Relaxed structures: Hf2OsAl3

Superlattices of Hf2OsAl3 and Hf2OsIn3 were built with (0001) interfaces. Each has n planes of Al and then n of In, and n was varied. Indices refer to the conventional cell of the ordered crystal (P63/mmc). Each stands free: its atoms and lattice relaxed, so the two kinds of layer share one in-plane lattice. The two pure crystals are given unstrained, in the same structure.

Hf2OsAl3 (P63/mmc), relaxed in r2SCAN+SOC (our DFT code):
{"group": "P6_3/mmc", "cell": {"a": 5.21, "c": 8.495}, "sites": [["Al", "6h", 0.1668, 0.3337, 0.75], ["Hf", "4f", "1/3", "2/3", 0.0561], ["Os", "2a", 0, 0, 0]]}

Hf2OsAl3 (P63/mmc), relaxed in MS0 (VASP):
{"group": "P6_3/mmc", "cell": {"a": 5.195, "c": 8.472}, "sites": [["Al", "6h", 0.1672, 0.3345, 0.75], ["Hf", "4f", "1/3", "2/3", 0.0555], ["Os", "2a", 0, 0, 0]]}

Hf2OsAl3 (P63/mmc), relaxed in HISS (our DFT code):
{"group": "P6_3/mmc", "cell": {"a": 5.201, "c": 8.479}, "sites": [["Al", "6h", 0.1664, 0.3329, 0.75], ["Hf", "4f", "1/3", "2/3", 0.0558], ["Os", "2a", 0, 0, 0]]}

Hf4Os2Al3In3 (P-6m2), 1 + 1 superlattice, unstable to distortion according to a learned potential, relaxed in PBEsol (our DFT code):
{"group": "P-6m2", "cell": {"a": 5.36, "c": 8.689}, "sites": [["Al", "3k", 0.3322, 0.1661, 0.5], ["Hf", "2h", "1/3", "2/3", 0.3144], ["Hf", "2i", "2/3", "1/3", 0.2085], ["In", "3j", 0.1682, 0.3364, 0], ["Os", "2g", 0, 0, 0.2639]]}

Hf4Os2Al3In3 (P-6m2), 1 + 1 superlattice, unstable to distortion according to a learned potential, relaxed in r2SCAN+SOC (our DFT code):
{"group": "P-6m2", "cell": {"a": 5.384, "c": 8.733}, "sites": [["Al", "3k", 0.3319, 0.166, 0.5], ["Hf", "2h", "1/3", "2/3", 0.3157], ["Hf", "2i", "2/3", "1/3", 0.2081], ["In", "3j", 0.1682, 0.3363, 0], ["Os", "2g", 0, 0, 0.2641]]}

Hf4Os2Al3In3 (P-6m2), 1 + 1 superlattice, unstable to distortion according to a learned potential, relaxed in MS0 (VASP):
{"group": "P-6m2", "cell": {"a": 5.364, "c": 8.694}, "sites": [["Al", "3k", 0.3326, 0.1663, 0.5], ["Hf", "2h", "1/3", "2/3", 0.3141], ["Hf", "2i", "2/3", "1/3", 0.2084], ["In", "3j", 0.168, 0.336, 0], ["Os", "2g", 0, 0, 0.2637]]}

Hf4Os2Al3In3 (P-6m2), 1 + 1 superlattice, unstable to distortion according to a learned potential, relaxed in HSE06 (our DFT code):
{"group": "P-6m2", "cell": {"a": 5.39, "c": 8.726}, "sites": [["Al", "3k", 0.3308, 0.1654, 0.5], ["Hf", "2h", "1/3", "2/3", 0.3147], ["Hf", "2i", "2/3", "1/3", 0.2087], ["In", "3j", 0.168, 0.336, 0], ["Os", "2g", 0, 0, 0.2643]]}

Hf4Os2Al3In3 (P-6m2), 1 + 1 superlattice, unstable to distortion according to a learned potential, relaxed in HISS (our DFT code):
{"group": "P-6m2", "cell": {"a": 5.369, "c": 8.706}, "sites": [["Al", "3k", 0.3308, 0.1654, 0.5], ["Hf", "2h", "1/3", "2/3", 0.3149], ["Hf", "2i", "2/3", "1/3", 0.208], ["In", "3j", 0.168, 0.336, 0], ["Os", "2g", 0, 0, 0.2639]]}

Hf4Os2Al3In3 (P-3m1), 2 + 2 superlattice, unstable to distortion according to a learned potential, relaxed in PBEsol (our DFT code):
{"group": "P-3m1", "cell": {"a": 5.365, "c": 17.341}, "sites": [["Al", "6i", 0.1666, 0.3332, 0.3802], ["Hf", "2d", "1/3", "2/3", 0.0273], ["Hf", "2d", "1/3", "2/3", 0.235], ["Hf", "2d", "1/3", "2/3", 0.5257], ["Hf", "2d", "1/3", "2/3", 0.7113], ["In", "6i", 0.1683, 0.3366, 0.8695], ["Os", "1a", 0, 0, 0], ["Os", "1b", 0, 0, 0.5], ["Os", "2c", 0, 0, 0.2622]]}

Hf4Os2Al3In3 (P-3m1), 2 + 2 superlattice, unstable to distortion according to a learned potential, relaxed in r2SCAN+SOC (our DFT code):
{"group": "P-3m1", "cell": {"a": 5.387, "c": 17.435}, "sites": [["Al", "6i", 0.1664, 0.3329, 0.3804], ["Hf", "2d", "1/3", "2/3", 0.0278], ["Hf", "2d", "1/3", "2/3", 0.235], ["Hf", "2d", "1/3", "2/3", 0.526], ["Hf", "2d", "1/3", "2/3", 0.7106], ["In", "6i", 0.1682, 0.3365, 0.8693], ["Os", "1a", 0, 0, 0], ["Os", "1b", 0, 0, 0.5], ["Os", "2c", 0, 0, 0.2625]]}

Hf4Os2Al3In3 (P-3m1), 2 + 2 superlattice, unstable to distortion according to a learned potential, relaxed in MS0 (VASP):
{"group": "P-3m1", "cell": {"a": 5.369, "c": 17.35}, "sites": [["Al", "6i", 0.1668, 0.3336, 0.3803], ["Hf", "2d", "1/3", "2/3", 0.0268], ["Hf", "2d", "1/3", "2/3", 0.2351], ["Hf", "2d", "1/3", "2/3", 0.5259], ["Hf", "2d", "1/3", "2/3", 0.7113], ["In", "6i", 0.1681, 0.3362, 0.8694], ["Os", "1a", 0, 0, 0], ["Os", "1b", 0, 0, 0.5], ["Os", "2c", 0, 0, 0.2622]]}

Hf4Os2Al3In3 (P-3m1), 2 + 2 superlattice, unstable to distortion according to a learned potential, relaxed in HSE06 (our DFT code):
{"group": "P-3m1", "cell": {"a": 5.393, "c": 17.425}, "sites": [["Al", "6i", 0.1659, 0.3318, 0.3802], ["Hf", "2d", "1/3", "2/3", 0.0278], ["Hf", "2d", "1/3", "2/3", 0.235], ["Hf", "2d", "1/3", "2/3", 0.5255], ["Hf", "2d", "1/3", "2/3", 0.7112], ["In", "6i", 0.1681, 0.3361, 0.8695], ["Os", "1a", 0, 0, 0], ["Os", "1b", 0, 0, 0.5], ["Os", "2c", 0, 0, 0.2625]]}

Hf2OsIn3 (P63/mmc), unstable to distortion according to a learned potential, relaxed in PBEsol (our DFT code):
{"group": "P6_3/mmc", "cell": {"a": 5.527, "c": 8.838}, "sites": [["Hf", "4f", "1/3", "2/3", 0.0543], ["In", "6h", 0.1687, 0.3375, 0.75], ["Os", "2a", 0, 0, 0]]}

Hf2OsIn3 (P63/mmc), unstable to distortion according to a learned potential, relaxed in r2SCAN+SOC (our DFT code):
{"group": "P6_3/mmc", "cell": {"a": 5.559, "c": 8.893}, "sites": [["Hf", "4f", "1/3", "2/3", 0.0548], ["In", "6h", 0.1686, 0.3372, 0.75], ["Os", "2a", 0, 0, 0]]}

Hf2OsIn3 (P63/mmc), unstable to distortion according to a learned potential, relaxed in MS0 (VASP):
{"group": "P6_3/mmc", "cell": {"a": 5.53, "c": 8.847}, "sites": [["Hf", "4f", "1/3", "2/3", 0.0534], ["In", "6h", 0.1683, 0.3367, 0.75], ["Os", "2a", 0, 0, 0]]}

Hf2OsIn3 (P63/mmc), unstable to distortion according to a learned potential, relaxed in HSE06 (our DFT code):
{"group": "P6_3/mmc", "cell": {"a": 5.56, "c": 8.893}, "sites": [["Hf", "4f", "1/3", "2/3", 0.0541], ["In", "6h", 0.1684, 0.3367, 0.75], ["Os", "2a", 0, 0, 0]]}

Hf2OsIn3 (P63/mmc), unstable to distortion according to a learned potential, relaxed in HISS (our DFT code):
{"group": "P6_3/mmc", "cell": {"a": 5.535, "c": 8.874}, "sites": [["Hf", "4f", "1/3", "2/3", 0.0544], ["In", "6h", 0.1684, 0.3368, 0.75], ["Os", "2a", 0, 0, 0]]}
